Relaxed structures: Fm-3m SrO(100) on F-43m CdS(100)

5 cells of SrO(100) on 4 of CdS(100), with [031] along [01-1]; the film is strained by +1.8% and +1.8% in the plane and −0.7% along its normal. The learned potential PET-MAD placed the film on the substrate, for up to three pairs of terminations. DFT then relaxed up to 6 Å on each side of the interface, with the rest of the substrate held and the rest of the film rigid, and the same atoms of each slab alone.

The interface (32 Cd, 35 O, 32 S and 35 Sr atoms), relaxed in r2SCAN+rVV10:
134
Lattice="0 8.2902 0 -8.2902 0 0 0 0 53.76" pbc="T T F"
Cd -4.143 4.137 7.381
Cd -8.288 8.282 7.381
S -6.468 4.144 7.585
S -1.817 4.143 7.582
S -5.963 8.288 7.582
S -2.323 8.289 7.585
Cd -6.217 2.069 9.073
Cd -2.072 2.071 9.075
Cd -6.217 6.216 9.075
Cd -2.072 6.214 9.073
S -4.145 2.085 10.558
S 0.001 2.061 10.558
S -4.144 6.206 10.558
S 0 6.23 10.558
Cd -4.145 0 12.008
Cd 0 0 12.008
Cd -4.145 4.145 12.008
Cd 0 4.145 12.008
S -6.218 0 13.473
S -2.072 0 13.473
S -6.218 4.145 13.473
S -2.072 4.145 13.473
Cd -6.218 2.072 14.939
Cd -2.072 2.072 14.939
Cd -6.218 6.218 14.939
Cd -2.072 6.218 14.939
S -4.145 2.072 16.404
S 0 2.072 16.404
S -4.145 6.218 16.404
S 0 6.218 16.404
Cd -4.145 0 17.87
Cd 0 0 17.87
Cd -4.145 4.145 17.87
Cd 0 4.145 17.87
S -6.218 0 19.335
S -2.072 0 19.335
S -6.218 4.145 19.335
S -2.072 4.145 19.335
Cd -6.218 2.072 20.801
Cd -2.072 2.072 20.801
Cd -6.218 6.218 20.801
Cd -2.072 6.218 20.801
S -4.145 2.072 22.266
S 0 2.072 22.266
S -4.145 6.218 22.266
S 0 6.218 22.266
Cd -4.145 0 23.732
Cd 0 0 23.732
Cd -4.145 4.145 23.732
Cd 0 4.145 23.732
S -2.079 0.07 25.129
S -2.064 4.06 25.126
S -6.211 0.025 25.238
S -6.221 4.139 25.255
Cd -2.092 6.204 26.369
Cd -2.063 2.072 26.692
Cd -6.199 6.241 26.735
Cd -6.186 2.072 26.797
S -4.009 5.765 28.033
S -0.147 6.721 28.009
S -0.06 2.248 28.249
S -4.045 1.861 28.263
Cd -0.822 4.519 28.849
Cd -3.102 7.917 28.849
O -1.167 4.548 31.009
O -2.746 7.909 31.005
Sr -5.357 0.503 31.129
Sr -1.957 2.084 31.055
Sr -6.836 3.663 31.138
Sr -3.753 5.325 31.079
Sr -0.161 7.134 31.074
O -7.706 1.23 31.34
O -4.48 2.944 31.348
O -6.109 6.226 31.264
O -5.232 0.415 33.649
O -1.952 2.083 33.611
O -6.963 3.752 33.648
Sr -1.126 4.585 33.623
O -3.58 5.425 33.635
O -0.329 7.036 33.634
Sr -2.78 7.873 33.624
Sr -7.775 1.264 33.706
Sr -4.42 2.901 33.709
Sr -6.099 6.231 33.674
Sr -5.269 0.426 36.211
O -7.756 1.255 36.211
Sr -1.953 2.084 36.211
O -4.44 2.913 36.211
Sr -6.927 3.742 36.211
O -1.124 4.571 36.211
Sr -3.611 5.4 36.211
O -6.098 6.229 36.211
Sr -0.295 7.058 36.211
O -2.782 7.887 36.211
O -5.269 0.426 38.767
Sr -7.756 1.255 38.767
O -1.953 2.084 38.767
Sr -4.44 2.913 38.767
O -6.927 3.742 38.767
Sr -1.124 4.571 38.767
O -3.611 5.4 38.767
Sr -6.098 6.229 38.767
O -0.295 7.058 38.767
Sr -2.782 7.887 38.767
Sr -5.269 0.426 41.323
O -7.756 1.255 41.323
Sr -1.953 2.084 41.323
O -4.44 2.913 41.323
Sr -6.927 3.742 41.323
O -1.124 4.571 41.323
Sr -3.611 5.4 41.323
O -6.098 6.229 41.323
Sr -0.295 7.058 41.323
O -2.782 7.887 41.323
O -5.273 0.425 43.883
Sr -7.755 1.256 43.88
O -1.957 2.083 43.883
Sr -4.439 2.914 43.88
O -6.931 3.741 43.883
Sr -1.123 4.572 43.88
O -3.615 5.399 43.883
Sr -6.097 6.231 43.88
O -0.299 7.057 43.883
Sr -2.781 7.889 43.88
O -7.758 1.247 46.341
O -4.442 2.905 46.341
O -1.126 4.564 46.341
O -6.1 6.221 46.341
O -2.784 7.88 46.341
Sr -5.271 0.424 46.4
Sr -1.954 2.082 46.4
Sr -6.929 3.74 46.4
Sr -3.613 5.398 46.4
Sr -0.296 7.056 46.4

The strained slab of Fm-3m SrO(100) alone (35 O and 35 Sr atoms), relaxed in r2SCAN+rVV10:
70
Lattice="0 8.2902 0 -8.2902 0 0 0 0 28.8" pbc="T T F"
Sr -5.259 0.429 6.778
O -7.746 1.255 6.831
Sr -1.943 2.087 6.778
O -4.43 2.913 6.831
Sr -6.917 3.745 6.778
O -1.114 4.571 6.831
Sr -3.601 5.403 6.778
O -6.088 6.229 6.831
Sr -0.285 7.061 6.778
O -2.772 7.887 6.831
O -5.259 0.429 9.271
Sr -7.746 1.258 9.296
O -1.943 2.087 9.271
Sr -4.43 2.916 9.296
O -6.917 3.745 9.271
Sr -1.113 4.574 9.296
O -3.601 5.403 9.271
Sr -6.088 6.232 9.296
O -0.285 7.061 9.271
Sr -2.772 7.89 9.296
Sr -5.258 0.43 11.844
O -7.745 1.259 11.844
Sr -1.942 2.088 11.844
O -4.429 2.917 11.844
Sr -6.916 3.746 11.844
O -1.113 4.575 11.844
Sr -3.6 5.404 11.844
O -6.087 6.233 11.844
Sr -0.284 7.062 11.844
O -2.771 7.891 11.844
O -5.258 0.43 14.4
Sr -7.745 1.259 14.4
O -1.942 2.088 14.4
Sr -4.429 2.917 14.4
O -6.916 3.746 14.4
Sr -1.113 4.575 14.4
O -3.6 5.404 14.4
Sr -6.087 6.233 14.4
O -0.284 7.062 14.4
Sr -2.771 7.891 14.4
Sr -5.258 0.43 16.956
O -7.745 1.259 16.956
Sr -1.942 2.088 16.956
O -4.429 2.917 16.956
Sr -6.916 3.746 16.956
O -1.113 4.575 16.956
Sr -3.6 5.404 16.956
O -6.087 6.233 16.956
Sr -0.284 7.062 16.956
O -2.771 7.891 16.956
O -5.262 0.428 19.517
Sr -7.744 1.26 19.514
O -1.946 2.086 19.517
Sr -4.428 2.918 19.514
O -6.92 3.744 19.517
Sr -1.112 4.576 19.514
O -3.604 5.402 19.517
Sr -6.086 6.234 19.514
O -0.288 7.06 19.517
Sr -2.77 7.892 19.514
Sr -5.26 0.428 22.034
O -7.747 1.251 21.974
Sr -1.943 2.086 22.034
O -4.431 2.909 21.974
Sr -6.918 3.744 22.034
O -1.115 4.567 21.974
Sr -3.601 5.402 22.034
O -6.089 6.225 21.974
Sr -0.285 7.06 22.034
O -2.773 7.883 21.974

The interface (32 Cd, 35 O, 32 S and 35 Sr atoms), relaxed in r2SCAN+rVV10:
134
Lattice="0 8.2902 0 -8.2902 0 0 0 0 56" pbc="T T F"
S -6.318 4.136 7.079
S -2.173 8.281 7.079
Cd -2.044 1.603 8.826
Cd -6.193 2.537 8.838
Cd -6.189 5.748 8.826
Cd -2.048 6.682 8.838
S -8.282 2.068 10.241
S -4.129 2.076 10.237
S -8.274 6.221 10.237
S -4.137 6.213 10.241
Cd -4.167 0.001 11.709
Cd -4.126 4.144 11.714
Cd -0.021 4.146 11.709
Cd -8.271 8.289 11.714
S -6.218 0 13.167
S -2.072 0 13.167
S -6.218 4.145 13.167
S -2.072 4.145 13.167
Cd -6.218 2.072 14.633
Cd -2.072 2.072 14.633
Cd -6.218 6.218 14.633
Cd -2.072 6.218 14.633
S -4.145 2.072 16.098
S 0 2.072 16.098
S -4.145 6.218 16.098
S 0 6.218 16.098
Cd -4.145 0 17.564
Cd 0 0 17.564
Cd -4.145 4.145 17.564
Cd 0 4.145 17.564
S -6.218 0 19.029
S -2.072 0 19.029
S -6.218 4.145 19.029
S -2.072 4.145 19.029
Cd -6.218 2.072 20.495
Cd -2.072 2.072 20.495
Cd -6.218 6.218 20.495
Cd -2.072 6.218 20.495
S -4.145 2.072 21.96
S 0 2.072 21.96
S -4.145 6.218 21.96
S 0 6.218 21.96
Cd -4.145 0 23.426
Cd 0 0 23.426
Cd -4.145 4.145 23.426
Cd 0 4.145 23.426
S -6.218 0 24.891
S -2.072 0 24.891
S -6.218 4.145 24.891
S -2.072 4.145 24.891
Cd -6.248 6.203 26.341
Cd -2.084 6.237 26.348
Cd -6.235 2.093 26.367
Cd -2.05 2.055 26.358
S -4.135 2.248 27.848
S -0.022 5.972 27.79
S -4.175 6.427 27.779
S 0 1.863 27.888
Cd -3.714 4.393 29.176
Cd -7.871 7.953 29.234
Cd -4.615 0.225 29.254
Cd -0.573 3.859 29.288
S -2.124 4.64 30.971
S -6.224 8.084 30.974
Sr -6.906 1.415 33.603
Sr -3.56 3.061 33.596
O -6.08 3.9 33.647
Sr -0.272 4.722 33.626
Sr -5.258 6.39 33.597
O -4.369 0.591 33.699
O -1.077 2.208 33.704
O -2.79 5.569 33.736
O -7.766 7.19 33.724
Sr -1.924 8.034 33.656
O -6.895 1.411 36.13
O -3.588 3.069 36.122
Sr -6.069 3.894 36.136
O -0.271 4.716 36.128
O -5.254 6.382 36.126
O -1.931 8.038 36.142
Sr -4.42 0.583 36.15
Sr -1.096 2.236 36.154
Sr -2.769 5.55 36.165
Sr -7.729 7.21 36.161
O -4.417 0.578 38.698
Sr -6.904 1.407 38.698
O -1.101 2.236 38.698
Sr -3.588 3.065 38.698
O -6.075 3.894 38.698
Sr -0.272 4.723 38.698
O -2.759 5.552 38.698
Sr -5.246 6.381 38.698
O -7.733 7.21 38.698
Sr -1.93 8.039 38.698
Sr -4.417 0.578 41.255
O -6.904 1.407 41.255
Sr -1.101 2.236 41.255
O -3.588 3.065 41.255
Sr -6.075 3.894 41.255
O -0.272 4.723 41.255
Sr -2.759 5.552 41.255
O -5.246 6.381 41.255
Sr -7.733 7.21 41.255
O -1.93 8.039 41.255
O -4.417 0.578 43.811
Sr -6.904 1.407 43.811
O -1.101 2.236 43.811
Sr -3.588 3.065 43.811
O -6.075 3.894 43.811
Sr -0.272 4.723 43.811
O -2.759 5.552 43.811
Sr -5.246 6.381 43.811
O -7.733 7.21 43.811
Sr -1.93 8.039 43.811
Sr -4.416 0.579 46.368
O -6.908 1.405 46.371
Sr -1.1 2.237 46.368
O -3.592 3.063 46.371
Sr -6.074 3.895 46.368
O -0.276 4.721 46.371
Sr -2.758 5.553 46.368
O -5.25 6.38 46.371
Sr -7.732 7.211 46.368
O -1.934 8.038 46.371
O -4.419 0.57 48.828
O -1.103 2.228 48.828
O -6.077 3.886 48.828
O -2.761 5.544 48.828
O -7.735 7.202 48.828
Sr -6.906 1.405 48.888
Sr -3.59 3.063 48.888
Sr -0.274 4.721 48.888
Sr -5.248 6.379 48.888
Sr -1.932 8.037 48.888
